Relaxed structures: P4/nmm SmSF(001) on Pm-3m BaSnO3(100)

5 cells of SmSF(001) on 4 of BaSnO3(100), with [2-10] along [010]; the film is strained by −4.6% and −4.6% in the plane and +5.6% along its normal. The learned potential PET-MAD placed the film on the substrate, for up to three pairs of terminations. DFT then relaxed up to 6 Å on each side of the interface, with the rest of the substrate held and the rest of the film rigid, and the same atoms of each slab alone.

The interface (20 Ba, 30 F, 60 O, 30 S, 30 Sm and 20 Sn atoms), relaxed in r2SCAN+rVV10:
190
Lattice="8.2465 0 0 0 8.2465 0 0 0 53.76" pbc="T T F"
O 2.059 2.06 6.641
O 6.182 2.06 6.641
O 2.059 6.183 6.641
O 6.182 6.183 6.641
Ba 0.001 4.122 6.765
Ba 4.125 4.122 6.765
Ba 0.001 8.245 6.765
Ba 4.125 8.245 6.765
O 0 2.06 8.701
Sn 2.061 2.059 8.68
O 4.123 2.06 8.701
Sn 6.184 2.059 8.68
O 2.062 4.122 8.702
O 6.185 4.122 8.702
O 0 6.183 8.701
Sn 2.061 6.183 8.68
O 4.123 6.183 8.701
Sn 6.184 6.183 8.68
O 2.062 8.245 8.702
O 6.185 8.245 8.702
O 2.061 2.062 10.751
O 6.184 2.062 10.751
Ba 4.121 4.12 10.78
Ba 8.244 4.12 10.78
O 2.061 6.185 10.751
O 6.184 6.185 10.751
Ba 4.121 8.244 10.78
Ba 8.244 8.244 10.78
O 2.062 0 12.814
O 6.185 0 12.814
O 0 2.062 12.814
Sn 2.062 2.062 12.814
O 4.123 2.062 12.814
Sn 6.185 2.062 12.814
O 2.062 4.123 12.814
O 6.185 4.123 12.814
O 0 6.185 12.814
Sn 2.062 6.185 12.814
O 4.123 6.185 12.814
Sn 6.185 6.185 12.814
Ba 0 0 14.876
Ba 4.123 0 14.876
O 2.062 2.062 14.876
O 6.185 2.062 14.876
Ba 0 4.123 14.876
Ba 4.123 4.123 14.876
O 2.062 6.185 14.876
O 6.185 6.185 14.876
O 2.062 0 16.937
O 6.185 0 16.937
O 0 2.062 16.937
Sn 2.062 2.062 16.937
O 4.123 2.062 16.937
Sn 6.185 2.062 16.937
O 2.062 4.123 16.937
O 6.185 4.123 16.937
O 0 6.185 16.937
Sn 2.062 6.185 16.937
O 4.123 6.185 16.937
Sn 6.185 6.185 16.937
Ba 0 0 18.999
Ba 4.123 0 18.999
O 2.062 2.062 18.999
O 6.185 2.062 18.999
Ba 0 4.123 18.999
Ba 4.123 4.123 18.999
O 2.062 6.185 18.999
O 6.185 6.185 18.999
O 6.184 0.014 21.027
O 0.008 2.057 20.994
O 2.07 4.112 21.004
O 6.183 4.123 21.028
O 0.019 6.189 21.037
O 4.124 6.184 21.027
Sn 6.196 6.192 21.029
O 2.061 0.003 21.13
Sn 2.044 2.074 21.087
O 4.113 2.06 21.143
Sn 6.201 2.068 21.061
Sn 2.068 6.167 21.06
O 6.258 6.17 23.048
O 6.392 2.14 23.122
Ba 4.17 4.148 23.1
Ba 8.202 4.191 23.125
O 2.068 5.979 23.14
Ba 4.151 8.194 23.064
Ba 8.24 8.232 23.117
O 1.809 2.248 23.238
O 4.118 2.011 24.799
O 6.15 8.245 24.822
O 4.144 6.155 24.927
O 2.058 8.242 24.878
O 6.172 4.213 25.045
Sn 6.064 2.093 25.145
O 0.102 6.211 25.14
Sn 6.223 6.246 25.101
Sn 2.169 1.969 25.235
Sn 2.136 6.212 25.186
O 2.132 3.854 25.952
O 7.744 1.955 26.154
S 1.701 1.091 27.701
S 4.847 2.741 27.713
S 3.058 6.211 27.702
S 6.383 7.558 27.705
S 8.011 4.557 27.812
Sm 7.388 1.954 28.4
Sm 2.287 3.68 28.441
Sm 5.611 5.191 28.844
Sm 0.627 6.903 28.835
Sm 4.053 0.334 28.874
F 0.716 2.781 30.215
F 8.107 0.342 30.253
F 5.684 1.114 30.336
F 3.177 1.977 30.323
F 3.915 4.426 30.27
F 1.512 5.276 30.314
F 2.332 7.744 30.341
F 6.442 3.589 30.352
F 7.246 6.109 30.399
F 4.778 6.874 30.356
Sm 1.502 1.164 31.897
Sm 4.808 2.784 31.915
Sm 8.112 4.41 31.892
Sm 3.144 6.073 31.967
Sm 6.46 7.747 31.975
S 3.982 0.313 32.87
S 7.281 1.962 32.87
S 2.333 3.611 32.87
S 5.632 5.261 32.87
S 0.684 6.91 32.87
S 1.508 1.134 35.018
S 4.807 2.784 35.018
S 8.105 4.433 35.018
S 3.158 6.082 35.018
S 6.456 7.732 35.018
Sm 3.982 0.309 35.968
Sm 7.28 1.958 35.968
Sm 2.332 3.607 35.968
Sm 5.631 5.256 35.968
Sm 0.683 6.906 35.968
F 8.105 0.309 37.564
F 5.629 1.136 37.563
F 3.157 1.959 37.564
F 0.681 2.785 37.563
F 6.455 3.608 37.564
F 3.98 4.435 37.563
F 1.508 5.258 37.564
F 7.278 6.084 37.563
F 4.806 6.907 37.564
F 2.33 7.733 37.563
Sm 1.507 1.137 39.159
Sm 4.806 2.787 39.159
Sm 8.105 4.436 39.159
Sm 3.157 6.085 39.159
Sm 6.455 7.734 39.159
S 3.982 0.313 40.107
S 7.281 1.962 40.107
S 2.333 3.611 40.107
S 5.632 5.261 40.107
S 0.684 6.91 40.107
S 1.508 1.134 42.255
S 4.807 2.784 42.255
S 8.105 4.433 42.255
S 3.158 6.082 42.255
S 6.456 7.732 42.255
Sm 3.98 0.308 43.138
Sm 7.279 1.958 43.138
Sm 2.331 3.607 43.138
Sm 5.629 5.256 43.138
Sm 0.681 6.905 43.138
F 8.112 0.311 44.713
F 5.639 1.136 44.713
F 3.164 1.961 44.713
F 0.691 2.785 44.713
F 6.463 3.61 44.713
F 3.99 4.435 44.713
F 1.514 5.259 44.713
F 7.288 6.084 44.713
F 4.813 6.909 44.713
F 2.341 7.733 44.713
Sm 1.519 1.136 46.27
Sm 4.817 2.785 46.27
Sm 8.116 4.434 46.27
Sm 3.168 6.084 46.27
Sm 6.467 7.733 46.27
S 3.994 0.313 47.279
S 7.292 1.962 47.279
S 2.344 3.611 47.279
S 5.643 5.261 47.279
S 0.695 6.91 47.279

The strained slab of P4/nmm SmSF(001) alone (30 F, 30 S and 30 Sm atoms), relaxed in r2SCAN+rVV10:
90
Lattice="8.2465 0 0 0 8.2465 0 0 0 33.6" pbc="T T F"
S 1.488 1.145 6.906
S 4.787 2.794 6.906
S 8.086 4.443 6.906
S 3.138 6.093 6.906
S 6.436 7.742 6.906
Sm 3.962 0.32 7.951
Sm 7.261 1.969 7.951
Sm 2.313 3.619 7.951
Sm 5.612 5.268 7.951
Sm 0.664 6.917 7.951
F 8.086 0.32 9.556
F 5.612 1.145 9.556
F 3.138 1.969 9.556
F 0.664 2.794 9.556
F 6.436 3.619 9.556
F 3.963 4.443 9.556
F 1.489 5.268 9.556
F 7.261 6.092 9.556
F 4.787 6.917 9.556
F 2.313 7.742 9.556
Sm 1.489 1.144 11.166
Sm 4.787 2.794 11.166
Sm 8.086 4.443 11.166
Sm 3.138 6.092 11.166
Sm 6.437 7.742 11.166
S 3.963 0.32 12.105
S 7.261 1.969 12.105
S 2.313 3.618 12.105
S 5.612 5.268 12.105
S 0.664 6.917 12.105
S 1.489 1.141 14.253
S 4.787 2.791 14.253
S 8.086 4.44 14.253
S 3.138 6.089 14.253
S 6.437 7.739 14.253
Sm 3.962 0.316 15.203
Sm 7.261 1.965 15.203
Sm 2.313 3.614 15.203
Sm 5.611 5.263 15.203
Sm 0.663 6.913 15.203
F 8.085 0.317 16.799
F 5.609 1.143 16.799
F 3.137 1.966 16.799
F 0.662 2.792 16.799
F 6.436 3.615 16.799
F 3.96 4.442 16.799
F 1.488 5.264 16.799
F 7.259 6.091 16.799
F 4.787 6.914 16.799
F 2.311 7.74 16.799
Sm 1.488 1.144 18.394
Sm 4.787 2.794 18.394
Sm 8.085 4.443 18.394
Sm 3.137 6.092 18.394
Sm 6.436 7.741 18.394
S 3.963 0.32 19.343
S 7.261 1.969 19.343
S 2.313 3.618 19.343
S 5.612 5.268 19.343
S 0.664 6.917 19.343
S 1.489 1.141 21.49
S 4.787 2.791 21.49
S 8.086 4.44 21.49
S 3.138 6.089 21.49
S 6.437 7.739 21.49
Sm 3.961 0.315 22.373
Sm 7.259 1.965 22.373
Sm 2.311 3.614 22.373
Sm 5.61 5.263 22.373
Sm 0.662 6.912 22.373
F 8.092 0.318 23.948
F 5.62 1.143 23.948
F 3.144 1.968 23.948
F 0.672 2.792 23.948
F 6.443 3.617 23.948
F 3.97 4.442 23.948
F 1.495 5.266 23.948
F 7.269 6.091 23.948
F 4.794 6.916 23.948
F 2.321 7.74 23.948
Sm 1.499 1.143 25.505
Sm 4.798 2.792 25.505
Sm 8.097 4.441 25.505
Sm 3.149 6.091 25.505
Sm 6.447 7.74 25.505
S 3.974 0.32 26.514
S 7.273 1.969 26.514
S 2.325 3.618 26.514
S 5.623 5.268 26.514
S 0.675 6.917 26.514

The interface (20 Ba, 30 F, 60 O, 30 S, 30 Sm and 20 Sn atoms), relaxed in r2SCAN+rVV10:
190
Lattice="8.2465 0 0 0 8.2465 0 0 0 56" pbc="T T F"
Sn 2.06 2.06 7.492
O 4.122 2.059 7.474
Sn 6.183 2.06 7.492
O 8.245 2.059 7.474
O 2.064 4.122 7.474
O 6.187 4.122 7.474
Sn 2.06 6.184 7.492
O 4.122 6.182 7.474
Sn 6.183 6.184 7.492
O 8.245 6.182 7.474
O 2.064 8.245 7.474
O 6.187 8.245 7.474
O 2.062 2.061 9.519
O 6.185 2.061 9.519
Ba 4.122 4.12 9.465
Ba 8.245 4.12 9.465
O 2.062 6.184 9.519
O 6.185 6.184 9.519
Ba 4.122 8.243 9.465
Ba 8.245 8.243 9.465
O 0.001 2.061 11.575
Sn 2.062 2.06 11.581
O 4.124 2.061 11.575
Sn 6.186 2.06 11.581
O 2.064 4.122 11.575
O 6.187 4.122 11.575
O 0.001 6.184 11.575
Sn 2.062 6.183 11.581
O 4.124 6.184 11.575
Sn 6.186 6.183 11.581
O 2.064 8.245 11.575
O 6.187 8.245 11.575
Ba 0 0 13.635
Ba 4.123 0 13.635
O 2.062 2.062 13.635
O 6.185 2.062 13.635
Ba 0 4.123 13.635
Ba 4.123 4.123 13.635
O 2.062 6.185 13.635
O 6.185 6.185 13.635
O 2.062 0 15.697
O 6.185 0 15.697
O 0 2.062 15.697
Sn 2.062 2.062 15.697
O 4.123 2.062 15.697
Sn 6.185 2.062 15.697
O 2.062 4.123 15.697
O 6.185 4.123 15.697
O 0 6.185 15.697
Sn 2.062 6.185 15.697
O 4.123 6.185 15.697
Sn 6.185 6.185 15.697
Ba 0 0 17.759
Ba 4.123 0 17.759
O 2.062 2.062 17.759
O 6.185 2.062 17.759
Ba 0 4.123 17.759
Ba 4.123 4.123 17.759
O 2.062 6.185 17.759
O 6.185 6.185 17.759
O 2.062 0 19.82
O 6.185 0 19.82
O 0 2.062 19.82
Sn 2.062 2.062 19.82
O 4.123 2.062 19.82
Sn 6.185 2.062 19.82
O 2.062 4.123 19.82
O 6.185 4.123 19.82
O 0 6.185 19.82
Sn 2.062 6.185 19.82
O 4.123 6.185 19.82
Sn 6.185 6.185 19.82
Ba 0 0 21.861
Ba 4.123 0 21.855
O 2.051 2.063 21.876
O 6.186 2.075 21.876
Ba 0 4.124 21.861
Ba 4.123 4.123 21.86
O 2.059 6.175 21.877
O 6.197 6.182 21.877
O 6.192 0.009 23.9
O 4.115 2.075 23.903
O 8.238 2.069 23.939
O 2.049 4.115 23.938
O 6.197 4.132 23.943
O 0.009 6.178 23.942
O 4.132 6.173 23.902
O 2.055 8.238 23.904
Sn 2.054 2.055 23.951
Sn 6.178 2.07 23.951
Sn 2.069 6.178 23.951
Sn 6.192 6.192 23.952
Ba 4.124 -0.001 25.823
Ba 8.243 0.002 25.875
Ba 0.002 4.124 25.879
Ba 4.122 4.123 25.874
O 2.046 2.022 25.986
O 6.143 2.073 25.986
O 2.106 6.168 25.987
O 6.198 6.232 25.988
S 7.435 1.623 29.06
S 2.46 3.296 29.06
S 5.761 4.895 29.059
S 0.787 6.568 29.059
S 4.11 8.22 29.092
Sm 1.632 0.804 30.107
Sm 4.942 2.451 30.105
Sm 3.278 5.74 30.105
Sm 6.588 7.387 30.103
Sm 8.234 4.096 30.156
F 5.763 0.796 31.702
F 3.287 1.625 31.703
F 0.819 2.446 31.716
F 6.584 3.264 31.716
F 4.11 4.096 31.712
F 1.636 4.928 31.716
F 7.401 5.745 31.715
F 4.934 6.566 31.701
F 2.457 7.395 31.702
F 8.233 8.218 31.712
Sm 7.408 1.618 33.333
Sm 2.464 3.27 33.333
Sm 5.756 4.92 33.333
Sm 0.812 6.573 33.333
Sm 4.11 8.219 33.321
S 1.636 0.797 34.262
S 4.935 2.447 34.262
S 8.233 4.096 34.262
S 3.285 5.745 34.262
S 6.584 7.395 34.262
S 7.409 1.619 36.41
S 2.461 3.268 36.41
S 5.759 4.918 36.41
S 0.811 6.567 36.41
S 4.11 8.216 36.41
Sm 1.635 0.793 37.36
Sm 4.934 2.443 37.36
Sm 8.233 4.092 37.36
Sm 3.285 5.741 37.36
Sm 6.583 7.391 37.36
F 5.759 0.794 38.956
F 3.283 1.621 38.955
F 0.811 2.444 38.956
F 6.581 3.27 38.955
F 4.109 4.093 38.956
F 1.633 4.919 38.955
F 7.408 5.742 38.956
F 4.932 6.569 38.955
F 2.46 7.392 38.956
F 8.231 8.218 38.955
Sm 7.408 1.622 40.55
Sm 2.46 3.271 40.55
Sm 5.758 4.921 40.55
Sm 0.811 6.57 40.55
Sm 4.109 8.219 40.55
S 1.636 0.797 41.499
S 4.935 2.447 41.499
S 8.233 4.096 41.499
S 3.285 5.745 41.499
S 6.584 7.395 41.499
S 7.409 1.619 43.647
S 2.461 3.268 43.647
S 5.759 4.918 43.647
S 0.811 6.567 43.647
S 4.11 8.216 43.647
Sm 1.634 0.793 44.529
Sm 4.933 2.442 44.529
Sm 8.231 4.092 44.529
Sm 3.283 5.741 44.529
Sm 6.582 7.39 44.529
F 5.766 0.796 46.105
F 3.293 1.621 46.105
F 0.818 2.446 46.105
F 6.592 3.27 46.105
F 4.116 4.095 46.105
F 1.644 4.92 46.105
F 7.415 5.744 46.105
F 4.942 6.569 46.105
F 2.467 7.393 46.105
F 8.241 8.218 46.105
Sm 7.419 1.621 47.662
Sm 2.471 3.27 47.662
Sm 5.77 4.919 47.662
Sm 0.822 6.569 47.662
Sm 4.12 8.218 47.662
S 1.647 0.797 48.671
S 4.946 2.447 48.671
S 8.245 4.096 48.671
S 3.297 5.745 48.671
S 6.595 7.395 48.671
